Relaxed surfaces of K2Hf4Sb4ON (P4/mmm)

Miller indices refer to the conventional cell with roughly a = 6.2 Å, c = 8.1 Å. A slab's termination, or an adsorbate's site, needn't be the most stable one. Unless it was free, the lattice is the bulk crystal's, which may come from another functional.

A (001) slab (8 Hf, 4 K, 2 N, 2 O and 8 Sb atoms), relaxed in r2SCAN:
24
Lattice="6.1784 0 0 0 6.1784 0 0 0 31.7364" pbc="T T F"
K 3.089 3.089 8.225
Sb 3.089 0 9.748
Sb 0 3.089 9.748
O 0 0 11.821
Hf 1.566 1.566 11.791
Hf 4.613 1.566 11.791
N 3.089 3.089 11.784
Hf 1.566 4.613 11.791
Hf 4.613 4.613 11.791
Sb 3.089 0 13.814
Sb 0 3.089 13.814
K 0 0 15.868
K 3.089 3.089 15.868
Sb 3.089 0 17.923
Sb 0 3.089 17.923
O 0 0 19.915
Hf 1.566 1.566 19.945
Hf 4.613 1.566 19.945
Hf 1.566 4.613 19.945
Hf 4.613 4.613 19.945
N 3.089 3.089 19.952
Sb 3.089 0 21.989
Sb 0 3.089 21.989
K 3.089 3.089 23.511

A (001) slab with K2 beyond the crystal's formula (16 Hf, 10 K, 4 N, 4 O and 16 Sb atoms), relaxed in r2SCAN:
50
Lattice="8.7376 0 0 0 8.7376 0 0 0 31.7364" pbc="T T F"
K 4.369 0 8.348
K 0 4.369 8.348
K 4.369 4.369 8.427
Sb 2.162 2.162 9.769
Sb 6.576 2.162 9.769
Sb 2.162 6.576 9.769
Sb 6.576 6.576 9.769
Hf 2.213 0 11.838
N 4.369 0 11.815
Hf 6.525 0 11.838
Hf 4.369 2.147 11.842
Hf 0 2.213 11.838
N 0 4.369 11.815
Hf 2.147 4.369 11.842
O 4.369 4.369 11.81
Hf 6.59 4.369 11.842
Hf 0 6.525 11.838
Hf 4.369 6.59 11.842
O 0 0 11.857
Sb 2.186 2.186 13.843
Sb 6.552 2.186 13.843
Sb 2.186 6.552 13.843
Sb 6.552 6.552 13.843
K 0 0 15.868
K 4.369 0 15.868
K 0 4.369 15.868
K 4.369 4.369 15.868
Sb 2.186 2.186 17.893
Sb 6.552 2.186 17.893
Sb 2.186 6.552 17.893
Sb 6.552 6.552 17.893
O 0 0 19.879
Hf 2.213 0 19.899
N 4.369 0 19.921
Hf 6.525 0 19.899
Hf 4.369 2.147 19.895
Hf 0 2.213 19.899
N 0 4.369 19.921
Hf 2.147 4.369 19.895
O 4.369 4.369 19.926
Hf 6.59 4.369 19.895
Hf 0 6.525 19.899
Hf 4.369 6.59 19.895
Sb 2.162 2.162 21.968
Sb 6.576 2.162 21.968
Sb 2.162 6.576 21.968
Sb 6.576 6.576 21.968
K 4.369 4.369 23.309
K 4.369 0 23.388
K 0 4.369 23.388

A (001) slab with K2 beyond the crystal's formula (8 Hf, 6 K, 2 N, 2 O and 8 Sb atoms), relaxed in r2SCAN:
26
Lattice="6.1784 0 0 0 6.1784 0 0 0 31.7364" pbc="T T F"
K 0 0 8.407
K 3.089 3.089 8.441
Sb 3.089 0 9.792
Sb 0 3.089 9.792
O 0 0 11.818
N 3.089 3.089 11.829
Hf 1.57 1.57 11.877
Hf 4.609 1.57 11.877
Hf 1.57 4.609 11.877
Hf 4.609 4.609 11.877
Sb 3.089 0 13.871
Sb 0 3.089 13.871
K 0 0 15.868
K 3.089 3.089 15.868
Sb 3.089 0 17.866
Sb 0 3.089 17.866
O 0 0 19.918
Hf 1.57 1.57 19.859
Hf 4.609 1.57 19.859
N 3.089 3.089 19.907
Hf 1.57 4.609 19.859
Hf 4.609 4.609 19.859
Sb 3.089 0 21.945
Sb 0 3.089 21.945
K 0 0 23.33
K 3.089 3.089 23.295

A (001) slab (16 Hf, 8 K, 4 N, 4 O and 16 Sb atoms), relaxed in r2SCAN:
48
Lattice="8.7376 0 0 0 8.7376 0 0 0 31.7364" pbc="T T F"
K 0 0 8.276
K 4.369 0 8.333
Sb 2.158 2.249 9.741
Sb 6.579 2.249 9.741
Sb 2.158 6.489 9.741
Sb 6.579 6.489 9.741
N 4.369 0 11.718
Hf 4.369 2.157 11.741
Hf 4.369 6.581 11.741
O 0 0 11.778
Hf 2.219 0 11.758
Hf 6.519 0 11.758
Hf 0 2.226 11.823
Hf 2.151 4.369 11.824
O 4.369 4.369 11.813
Hf 6.587 4.369 11.824
Hf 0 6.512 11.823
N 0 4.369 11.86
Sb 2.208 2.162 13.809
Sb 6.529 2.162 13.809
Sb 2.208 6.576 13.809
Sb 6.529 6.576 13.809
K 0 4.369 15.829
K 0 0 15.87
K 4.369 0 15.907
K 4.369 4.369 15.866
Sb 2.16 2.207 17.928
Sb 6.577 2.207 17.928
Sb 2.16 6.53 17.928
Sb 6.577 6.53 17.928
O 0 0 19.923
Hf 2.218 0 19.912
N 4.369 0 19.877
Hf 6.52 0 19.912
Hf 4.369 2.143 19.914
Hf 4.369 6.594 19.914
Hf 0 2.212 19.995
N 0 4.369 20.019
Hf 2.15 4.369 19.979
O 4.369 4.369 19.959
Hf 6.587 4.369 19.979
Hf 0 6.526 19.995
Sb 2.211 2.12 21.995
Sb 6.527 2.12 21.995
Sb 2.211 6.618 21.995
Sb 6.527 6.618 21.995
K 0 4.369 23.404
K 4.369 4.369 23.461
